Relaxed structures from a DFT study of HF adsorbed on Si(100)-(2×1), with one Br on each dimer atom

They can include metastable forms and reference structures, such as a clean host or a free molecule. Learned potentials proposed many of the starting structures, and made any amorphous part.

A slab (Br8FH17Si56), relaxed in r2SCAN+rVV10 with the first 32 atoms held:
82
Lattice="10.8715 0 0 0 10.8715 0 0 0 28" pbc="T T F"
H 0.806 0.806 5.004
H 6.24 0.804 5
H 1.912 1.912 5.004
H 7.349 1.914 5
H 3.524 3.524 5.004
H 8.958 3.522 5
H 4.63 4.63 5.004
H 10.067 4.632 5
H 0.804 6.24 5
H 6.242 6.242 5.004
H 1.914 7.349 5
H 7.348 7.348 5.004
H 3.522 8.958 5
H 8.959 8.959 5.004
H 4.632 10.067 5
H 10.066 10.066 5.004
Si 0 0 5.927
Si 5.436 0 5.927
Si 2.718 2.718 5.927
Si 8.154 2.718 5.927
Si 0 5.436 5.927
Si 5.436 5.436 5.927
Si 2.718 8.154 5.927
Si 8.154 8.154 5.927
Si 4.077 1.359 7.286
Si 9.513 1.359 7.286
Si 1.359 4.077 7.286
Si 6.795 4.077 7.286
Si 4.077 6.795 7.286
Si 9.513 6.795 7.286
Si 1.359 9.513 7.286
Si 6.795 9.513 7.286
Si 8.132 0.022 8.642
Si 5.458 2.696 8.643
Si 10.85 2.74 8.642
Si 8.175 5.414 8.643
Si 2.696 5.458 8.643
Si 0.022 8.132 8.643
Si 5.414 8.175 8.643
Si 2.74 10.85 8.643
Si 1.359 1.359 9.921
Si 4.077 4.077 9.922
Si 6.794 6.795 9.922
Si 9.512 9.512 9.921
Si 6.795 1.359 10.078
Si 9.513 4.077 10.078
Si 1.36 6.795 10.077
Si 4.078 9.512 10.077
Si -0.001 0 11.241
Si 2.718 2.717 11.243
Si 5.436 5.435 11.245
Si 8.154 8.153 11.243
Si 5.436 0 11.475
Si 8.155 2.717 11.475
Si 0.001 5.436 11.475
Si 2.717 8.155 11.474
Si 9.58 1.293 12.725
Si 4.011 1.423 12.724
Si 1.424 4.01 12.725
Si 6.731 4.142 12.725
Si 4.142 6.732 12.726
Si 9.449 6.861 12.723
Si 6.864 9.449 12.724
Si 1.292 9.581 12.722
Si 2.215 0.503 13.936
Si 0.507 2.211 13.936
Si 4.936 3.218 13.934
Si 3.227 4.927 13.927
Si 7.654 5.938 13.934
Si 5.946 7.647 13.928
Si 10.37 8.657 13.935
Si 8.662 10.366 13.936
Br 8.146 0.005 16.033
Br 5.446 2.7 16.03
Br 10.86 2.724 16.032
Br 2.703 5.412 16.041
Br 8.168 5.428 16.031
Br 0.029 8.145 16.027
Br 5.444 8.166 16.037
Br 2.723 10.842 16.029
H 2.99 7.806 17.18
F 2.752 8.112 18.022

A slab (Br8FH17Si56), relaxed in r2SCAN+rVV10 with the first 32 atoms held:
82
Lattice="10.8715 0 0 0 10.8715 0 0 0 28" pbc="T T F"
H 0.806 0.806 5.004
H 6.24 0.804 5
H 1.912 1.912 5.004
H 7.349 1.914 5
H 3.524 3.524 5.004
H 8.958 3.522 5
H 4.63 4.63 5.004
H 10.067 4.632 5
H 0.804 6.24 5
H 6.242 6.242 5.004
H 1.914 7.349 5
H 7.348 7.348 5.004
H 3.522 8.958 5
H 8.959 8.959 5.004
H 4.632 10.067 5
H 10.066 10.066 5.004
Si 0 0 5.927
Si 5.436 0 5.927
Si 2.718 2.718 5.927
Si 8.154 2.718 5.927
Si 0 5.436 5.927
Si 5.436 5.436 5.927
Si 2.718 8.154 5.927
Si 8.154 8.154 5.927
Si 4.077 1.359 7.286
Si 9.513 1.359 7.286
Si 1.359 4.077 7.286
Si 6.795 4.077 7.286
Si 4.077 6.795 7.286
Si 9.513 6.795 7.286
Si 1.359 9.513 7.286
Si 6.795 9.513 7.286
Si 8.132 0.022 8.643
Si 5.458 2.696 8.642
Si 10.85 2.74 8.643
Si 8.176 5.415 8.643
Si 2.696 5.458 8.643
Si 0.022 8.132 8.643
Si 5.414 8.176 8.643
Si 2.74 10.85 8.642
Si 1.359 1.359 9.921
Si 4.077 4.077 9.921
Si 6.795 6.795 9.922
Si 9.513 9.512 9.922
Si 6.795 1.36 10.078
Si 9.512 4.078 10.077
Si 1.359 6.796 10.078
Si 4.077 9.514 10.078
Si 0 0.001 11.243
Si 2.719 2.717 11.242
Si 5.435 5.436 11.243
Si 8.153 8.154 11.245
Si 5.435 0.002 11.475
Si 8.153 2.719 11.475
Si 0.001 5.435 11.474
Si 2.718 8.155 11.475
Si 9.579 1.295 12.724
Si 4.011 1.426 12.725
Si 1.427 4.01 12.722
Si 6.727 4.142 12.724
Si 4.141 6.729 12.724
Si 9.449 6.86 12.726
Si 6.859 9.449 12.725
Si 1.295 9.581 12.724
Si 2.212 0.508 13.936
Si 0.503 2.216 13.935
Si 4.928 3.225 13.936
Si 3.22 4.934 13.935
Si 7.645 5.945 13.927
Si 5.936 7.653 13.934
Si 10.364 8.664 13.928
Si 8.655 10.372 13.934
Br 8.144 0.016 16.031
Br 5.442 2.71 16.033
Br 10.864 2.746 16.028
Br 2.688 5.443 16.028
Br 8.136 5.422 16.039
Br 0.013 8.168 16.038
Br 5.42 8.163 16.031
Br 2.726 10.864 16.033
H 10.556 5.726 17.176
F 10.833 5.475 18.025
